Relaxed structures from a DFT study of Si on Hf's site next to interstitial N in HfO2 (P21/c)

They can include metastable forms, forms that only their symmetry keeps from distorting, and reference structures, such as a clean host or a free molecule. Many lattices were held, and may come from another functional. Learned potentials proposed many of the starting structures, and made any amorphous part.

A supercell with the defect (31 Hf, 1 N, 64 O and 1 Si atoms, charge +3), relaxed in r2SCAN:
97
Lattice="1.7293 0 -10.4475 9.3624 0 5.2101 -5.1136 -10.3633 0.0068" pbc="T T T"
O -1.363 -8.669 -9.644
Hf -2.504 -10.186 -8.906
O -0.699 -6 -8.686
O 4.347 -0.901 -8.623
O 1.062 -3.943 -8.02
O 1.053 -8.962 -7.914
O 1.592 -6.349 -7.816
O 1.499 -1.369 -7.732
O 3.571 -4.128 -7.351
O -1.766 -9.518 -7.029
Hf -0.072 -5.406 -6.691
Hf 5.221 -5.393 -6.679
Hf 5.079 -0.207 -6.739
Hf 2.213 -7.952 -6.306
Hf 2.166 -2.756 -6.301
Hf 7.323 -2.783 -6.31
O -1.193 -6.952 -6.06
O 3.914 -6.812 -6.07
O 3.884 -1.707 -6.011
O 0.625 -9.099 -5.328
O 5.716 -9.128 -5.344
O 0.62 -3.906 -5.35
O 5.758 -3.93 -5.33
O 6.266 -6.456 -5.122
O 1.101 -6.437 -5.127
O 1.133 -1.262 -5.132
O 6.209 -1.261 -5.12
O 3.004 -3.59 -4.567
O -2.193 -8.665 -4.415
O 2.929 -8.615 -4.446
O 8.036 -3.429 -4.405
Hf -0.467 -7.592 -4.136
Hf 4.662 -7.562 -4.139
Hf -0.471 -2.371 -4.134
Hf 4.661 -2.387 -4.141
Hf 9.725 -2.325 -4.145
Hf -3.343 -10.172 -3.682
Hf 1.727 -10.129 -3.708
Hf 1.765 -4.98 -3.693
Hf 6.884 -4.967 -3.696
O -1.641 -6.049 -3.458
O 3.467 -6.078 -3.402
O 3.441 -0.954 -3.374
O 8.578 -0.821 -3.438
O 0.154 -9.052 -2.713
O 5.293 -9.038 -2.726
O 0.169 -3.861 -2.692
O 5.309 -3.852 -2.731
O 0.666 -6.536 -2.482
O 5.802 -6.521 -2.525
O 0.677 -1.376 -2.494
O 5.789 -1.334 -2.509
O -2.633 -9.555 -1.781
O 2.479 -9.466 -1.791
O 2.514 -4.272 -1.834
O 7.606 -4.333 -1.795
Hf -0.943 -5.43 -1.576
Hf 4.23 -5.384 -1.538
Hf 4.209 -0.249 -1.517
Hf 9.307 -0.203 -1.543
Hf 1.325 -7.985 -1.087
Hf 6.434 -7.997 -1.112
Hf 1.297 -2.816 -1.094
Hf 6.44 -2.798 -1.106
O -2.066 -6.987 -0.865
O 3.02 -6.865 -0.784
O 8.171 -1.73 -0.83
O 3.015 -1.779 -0.724
O -0.239 -9.091 -0.097
O 4.823 -9.084 -0.102
O 4.881 -3.907 -0.111
O -0.254 -4.014 0.022
O 5.369 -6.431 0.082
O 0.261 -1.308 0.124
O 5.38 -1.225 0.107
O 0.122 -6.341 0.202
O 7.175 -3.433 0.816
O 2.029 -8.507 0.869
O 2.181 -3.605 0.905
Hf 3.831 -7.595 1.014
Hf -1.402 -7.649 1.064
Hf 3.916 -2.315 1.128
Si 0.036 -5.122 1.387
Hf 0.916 -10.097 1.546
Hf 6.008 -4.949 1.49
N 1.794 -4.609 1.744
O 2.705 -5.651 1.754
O 7.754 -0.811 1.761
O 4.447 -9.044 2.482
O 4.507 -3.79 2.521
O 4.843 -6.532 2.678
O 4.965 -1.274 2.725
O 1.648 -9.473 3.431
O 6.73 -4.351 3.433
Hf 8.478 -0.208 3.677
Hf 5.554 -8.032 4.101
O 7.331 -1.743 4.391

A supercell with the defect (31 Hf, 1 N, 64 O and 1 Si atoms, charge +3), relaxed in HSE06:
97
Lattice="1.7293 0 -10.4475 9.3624 0 5.2101 -5.1136 -10.3633 0.0068" pbc="T T T"
O -1.349 -8.691 -9.667
Hf -2.499 -10.185 -8.909
O -0.719 -6.026 -8.663
O 4.339 -0.913 -8.606
O 1.056 -3.944 -8.026
O 1.064 -8.959 -7.921
O 1.583 -6.339 -7.811
O 1.489 -1.369 -7.726
O 3.575 -4.117 -7.376
O -1.753 -9.5 -7.049
Hf -0.076 -5.406 -6.693
Hf 5.214 -5.396 -6.677
Hf 5.073 -0.208 -6.739
Hf 2.217 -7.955 -6.302
Hf 7.326 -2.786 -6.311
Hf 2.165 -2.747 -6.292
O 3.903 -6.8 -6.053
O -1.205 -6.934 -6.04
O 3.871 -1.693 -5.994
O 5.726 -9.126 -5.352
O 0.629 -3.905 -5.355
O 0.634 -9.099 -5.335
O 5.766 -3.931 -5.339
O 6.253 -6.458 -5.117
O 1.09 -6.439 -5.121
O 1.126 -1.267 -5.126
O 6.196 -1.264 -5.113
O 3.009 -3.599 -4.578
O 2.937 -8.63 -4.461
O -2.183 -8.684 -4.435
O 8.046 -3.449 -4.426
Hf -0.471 -7.593 -4.137
Hf 4.657 -7.562 -4.138
Hf -0.476 -2.372 -4.132
Hf 4.657 -2.39 -4.139
Hf 9.719 -2.326 -4.147
Hf -3.333 -10.174 -3.68
Hf 1.729 -10.132 -3.711
Hf 1.77 -4.98 -3.693
Hf 6.887 -4.967 -3.696
O -1.652 -6.068 -3.438
O 3.458 -6.09 -3.388
O 3.434 -0.969 -3.357
O 8.565 -0.84 -3.421
O 0.166 -9.057 -2.723
O 5.303 -9.041 -2.735
O 0.18 -3.865 -2.696
O 5.319 -3.855 -2.737
O 0.656 -6.538 -2.474
O 5.79 -6.52 -2.519
O 0.668 -1.378 -2.486
O 5.779 -1.335 -2.5
O -2.619 -9.54 -1.8
O 2.49 -9.454 -1.811
O 2.522 -4.261 -1.847
O 7.617 -4.315 -1.812
Hf -0.947 -5.432 -1.576
Hf 4.225 -5.385 -1.538
Hf 4.208 -0.251 -1.516
Hf 9.302 -0.205 -1.546
Hf 1.335 -7.99 -1.092
Hf 6.44 -7.997 -1.114
Hf 1.302 -2.817 -1.092
Hf 6.445 -2.8 -1.105
O -2.08 -6.972 -0.849
O 3.015 -6.856 -0.77
O 8.161 -1.713 -0.81
O 3.008 -1.771 -0.71
O -0.228 -9.086 -0.105
O 4.832 -9.082 -0.111
O 4.894 -3.907 -0.117
O -0.241 -4.011 0.022
O 5.361 -6.434 0.088
O 0.25 -1.31 0.129
O 5.367 -1.225 0.115
O 0.103 -6.335 0.213
O 2.045 -8.529 0.848
O 7.189 -3.453 0.797
O 2.19 -3.621 0.903
Hf 3.837 -7.604 1.007
Hf -1.407 -7.646 1.062
Hf 3.909 -2.314 1.131
Si 0.041 -5.115 1.391
Hf 0.918 -10.095 1.547
Hf 6.012 -4.947 1.49
O 2.69 -5.643 1.769
N 1.8 -4.601 1.753
O 7.741 -0.83 1.78
O 4.462 -9.051 2.474
O 4.521 -3.792 2.515
O 4.824 -6.536 2.685
O 4.952 -1.272 2.732
O 1.657 -9.457 3.414
O 6.745 -4.333 3.414
Hf 8.474 -0.209 3.676
Hf 5.557 -8.036 4.099
O 7.316 -1.723 4.41

A supercell with the defect (31 Hf, 1 N, 64 O and 1 Si atoms, charge +3), relaxed in PBEsol:
97
Lattice="1.7293 0 -10.4475 9.3624 0 5.2101 -5.1136 -10.3633 0.0068" pbc="T T T"
O -1.365 -8.661 -9.64
Hf -2.508 -10.18 -8.906
O -0.672 -5.973 -8.702
O 4.346 -0.899 -8.625
O 1.064 -3.931 -8.007
O 1.054 -8.966 -7.913
O 1.59 -6.361 -7.81
O 1.5 -1.364 -7.733
O 3.573 -4.13 -7.351
O -1.765 -9.52 -7.029
Hf -0.068 -5.408 -6.689
Hf 5.223 -5.396 -6.678
Hf 5.081 -0.211 -6.739
Hf 2.212 -7.958 -6.304
Hf 2.164 -2.76 -6.302
Hf 7.321 -2.785 -6.31
O -1.192 -6.954 -6.065
O 3.915 -6.814 -6.065
O 3.883 -1.709 -6.012
O 0.626 -9.099 -5.328
O 5.717 -9.129 -5.34
O 0.621 -3.908 -5.345
O 5.76 -3.93 -5.326
O 6.271 -6.456 -5.12
O 1.101 -6.436 -5.126
O 1.132 -1.261 -5.135
O 6.207 -1.259 -5.121
O 3.004 -3.585 -4.565
O -2.192 -8.663 -4.417
O 2.931 -8.615 -4.445
O 8.034 -3.422 -4.405
Hf -0.463 -7.588 -4.137
Hf 4.665 -7.556 -4.139
Hf -0.469 -2.367 -4.134
Hf 4.662 -2.381 -4.14
Hf 9.724 -2.318 -4.144
Hf -3.346 -10.165 -3.683
Hf 1.724 -10.124 -3.707
Hf 1.762 -4.974 -3.693
Hf 6.884 -4.96 -3.699
O -1.645 -6.049 -3.46
O 3.467 -6.074 -3.403
O 3.438 -0.951 -3.374
O 8.575 -0.818 -3.435
O 0.153 -9.051 -2.711
O 5.293 -9.035 -2.723
O 0.169 -3.861 -2.692
O 5.311 -3.851 -2.73
O 0.664 -6.538 -2.489
O 5.805 -6.52 -2.528
O 0.677 -1.378 -2.496
O 5.787 -1.335 -2.51
O -2.634 -9.556 -1.781
O 2.481 -9.468 -1.793
O 2.514 -4.275 -1.833
O 7.607 -4.337 -1.796
Hf -0.945 -5.437 -1.579
Hf 4.232 -5.388 -1.54
Hf 4.208 -0.256 -1.516
Hf 9.309 -0.207 -1.541
Hf 1.321 -7.99 -1.089
Hf 6.431 -8.001 -1.112
Hf 1.291 -2.824 -1.093
Hf 6.437 -2.804 -1.106
O -2.067 -6.992 -0.867
O 3.018 -6.867 -0.786
O 8.169 -1.732 -0.83
O 3.011 -1.783 -0.725
O -0.241 -9.094 -0.095
O 4.823 -9.084 -0.099
O 4.879 -3.908 -0.11
O -0.263 -4.012 0.017
O 5.368 -6.43 0.078
O 0.259 -1.307 0.121
O 5.379 -1.226 0.105
O 0.124 -6.349 0.19
O 7.177 -3.434 0.813
O 2.031 -8.511 0.864
O 2.178 -3.607 0.903
Hf 3.831 -7.591 1.012
Hf -1.398 -7.648 1.063
Hf 3.915 -2.313 1.129
Si 0.02 -5.125 1.387
Hf 0.913 -10.095 1.545
Hf 6.004 -4.944 1.49
N 1.796 -4.609 1.744
O 2.71 -5.65 1.758
O 7.751 -0.813 1.763
O 4.445 -9.043 2.483
O 4.505 -3.789 2.523
O 4.842 -6.533 2.677
O 4.964 -1.275 2.725
O 1.651 -9.473 3.429
O 6.729 -4.351 3.43
Hf 8.482 -0.212 3.677
Hf 5.55 -8.036 4.1
O 7.328 -1.741 4.393

A supercell with the defect (31 Hf, 1 N, 64 O and 1 Si atoms, charge +3), relaxed in RPBE:
97
Lattice="1.7293 0 -10.4475 9.3624 0 5.2101 -5.1136 -10.3633 0.0068" pbc="T T T"
O -1.399 -8.602 -9.587
Hf -2.509 -10.182 -8.901
O -0.595 -5.894 -8.774
O 4.367 -0.864 -8.66
O 1.062 -3.922 -7.987
O 1.039 -8.966 -7.903
O 1.607 -6.37 -7.804
O 1.515 -1.363 -7.737
O 3.551 -4.16 -7.332
O -1.793 -9.559 -6.987
Hf -0.06 -5.403 -6.682
Hf 5.225 -5.392 -6.689
Hf 5.084 -0.205 -6.74
Hf 2.213 -7.952 -6.305
Hf 2.167 -2.761 -6.304
Hf 7.32 -2.778 -6.31
O -1.158 -6.995 -6.116
O 3.934 -6.836 -6.094
O 3.909 -1.741 -6.047
O 0.612 -9.101 -5.318
O 5.706 -9.132 -5.332
O 0.608 -3.913 -5.33
O 5.748 -3.936 -5.321
O 1.117 -6.432 -5.128
O 6.291 -6.45 -5.131
O 1.146 -1.257 -5.138
O 6.223 -1.251 -5.129
O 2.994 -3.572 -4.546
O -2.215 -8.625 -4.379
O 2.911 -8.584 -4.412
O 7.998 -3.367 -4.36
Hf -0.461 -7.591 -4.136
Hf 4.669 -7.559 -4.14
Hf -0.467 -2.372 -4.133
Hf 4.667 -2.386 -4.145
Hf 9.727 -2.319 -4.14
Hf -3.352 -10.167 -3.68
Hf 1.724 -10.125 -3.702
Hf 1.761 -4.979 -3.686
Hf 6.894 -4.963 -3.705
O -1.613 -6.005 -3.502
O 8.604 -0.775 -3.471
O 3.488 -6.052 -3.427
O 3.456 -0.924 -3.406
O 0.135 -9.045 -2.7
O 5.277 -9.027 -2.711
O 0.151 -3.857 -2.678
O 5.303 -3.85 -2.728
O 0.678 -6.538 -2.492
O 5.831 -6.521 -2.539
O 0.692 -1.381 -2.503
O 5.803 -1.337 -2.518
O 7.583 -4.381 -1.762
O 2.499 -4.298 -1.807
O -2.664 -9.593 -1.739
O 2.453 -9.499 -1.749
Hf -0.947 -5.433 -1.575
Hf 4.238 -5.385 -1.543
Hf 4.207 -0.253 -1.518
Hf 9.309 -0.199 -1.537
Hf 1.312 -7.978 -1.078
Hf 6.431 -7.996 -1.11
Hf 1.287 -2.824 -1.088
Hf 6.44 -2.801 -1.109
O -2.033 -7.038 -0.909
O 8.199 -1.774 -0.87
O 3.036 -6.894 -0.815
O 3.025 -1.804 -0.753
O -0.256 -9.105 -0.083
O 4.808 -9.089 -0.088
O 4.865 -3.911 -0.107
O -0.3 -4.019 0.029
O 5.38 -6.428 0.071
O 0.275 -1.304 0.12
O 5.394 -1.227 0.095
O 0.149 -6.349 0.185
O 1.996 -8.464 0.911
O 2.139 -3.579 0.924
O 7.148 -3.393 0.853
Hf 3.819 -7.59 1.018
Hf -1.389 -7.658 1.063
Hf 3.915 -2.318 1.12
Si -0.019 -5.135 1.39
Hf 0.917 -10.102 1.546
Hf 6.003 -4.95 1.489
O 2.702 -5.648 1.725
N 1.768 -4.618 1.741
O 7.783 -0.771 1.721
O 4.428 -9.034 2.493
O 4.488 -3.787 2.525
O 4.858 -6.531 2.664
O 4.981 -1.28 2.716
O 1.629 -9.51 3.466
O 6.69 -4.399 3.475
Hf 8.486 -0.209 3.679
Hf 5.552 -8.027 4.102
O 7.362 -1.787 4.353
